Relaxed crystal structures

Li3Cr2O5 (C2), relaxed in r2SCAN+U:
{"group": "C2", "cell": {"a": 5.07, "b": 14.227, "c": 5.05, "beta": 111.58}, "sites": [["Cr", "2a", 0, 0.2, 0], ["Cr", "2a", 0, 0.3985, 0], ["Cr", "2b", 0, 0.5007, 0.5], ["Cr", "2b", 0, 0.1029, 0.5], ["Li", "2a", 0, -0.0005, 0], ["Li", "2a", 0, 0.8039, 0], ["Li", "2a", 0, 0.602, 0], ["Li", "2b", 0, 0.3017, 0.5], ["Li", "2b", 0, 0.7073, 0.5], ["Li", "2b", 0, 0.8956, 0.5], ["O", "4c", 0.2381, 0.1021, 0.2687], ["O", "4c", 0.2346, 0.3021, 0.2238], ["O", "4c", 0.2427, 0.5011, 0.2718], ["O", "4c", 0.2803, 0.6919, 0.2483], ["O", "4c", 0.2813, 0.9097, 0.2347]]}

Li3Cr2O5 (P-1), relaxed in r2SCAN+U:
{"group": "P-1", "cell": {"a": 4.979, "b": 5.036, "c": 7.631, "alpha": 102.81, "beta": 108.66, "gamma": 100.12}, "sites": [["Li", "1a", 0, 0, 0], ["Li", "1g", 0, 0.5, 0.5], ["Li", "2i", 0.1858, 0.0036, 0.4045], ["Li", "2i", 0.4018, 0.9953, 0.7919], ["Cr", "2i", 0.2021, 0.4994, 0.8967], ["Cr", "2i", 0.3952, 0.5047, 0.307], ["O", "2i", 0.0167, 0.2784, 0.2436], ["O", "2i", 0.1949, 0.7263, 0.1482], ["O", "2i", 0.2267, 0.2692, 0.6635], ["O", "2i", 0.4042, 0.2757, 0.0614], ["O", "2i", 0.4171, 0.7263, 0.542]]}
